Relaxed point defects in Er2Pt (Pnma)

Each is one defect in a periodic cell, named by the atoms that it adds and removes. Nearby atoms may have rearranged, and its site needn't be the most stable one. Unless it was free, the lattice is the bulk crystal's, which may come from another functional.

One interstitial H atom (Er16HPt8), relaxed in r2SCAN with the lattice free:
25
Lattice="7.0141 4.7228 -0.0337 -14.0282 0 0.0674 -7.0554 -9.4457 8.7179" pbc="T T T"
Er -4.495 3.537 0.723
Er 2.503 3.537 0.677
Pt -1.697 3.537 0.844
Pt 5.312 3.537 0.806
Er -6.943 1.177 1.512
Er 0.071 1.173 1.478
Er -3.44 1.127 2.887
Er 3.575 1.223 2.854
Pt -12.215 -1.186 3.439
Pt -5.229 -1.186 3.562
Er -8.053 -1.186 3.699
Er -0.996 -1.186 3.66
Er -13.031 -3.566 5.12
Er -6.017 -3.529 5.087
Pt -1.845 -3.554 5.163
Pt -8.859 -3.541 5.196
H 0.986 -1.186 5.276
Er -10.589 -5.909 5.832
Er -17.665 -5.909 5.855
Er -14.133 -5.909 7.311
Er -7.127 -5.909 7.295
Pt -19.39 -8.27 7.993
Pt -12.376 -8.27 7.959
Er -9.553 -8.274 8.02
Er -16.567 -8.267 8.054
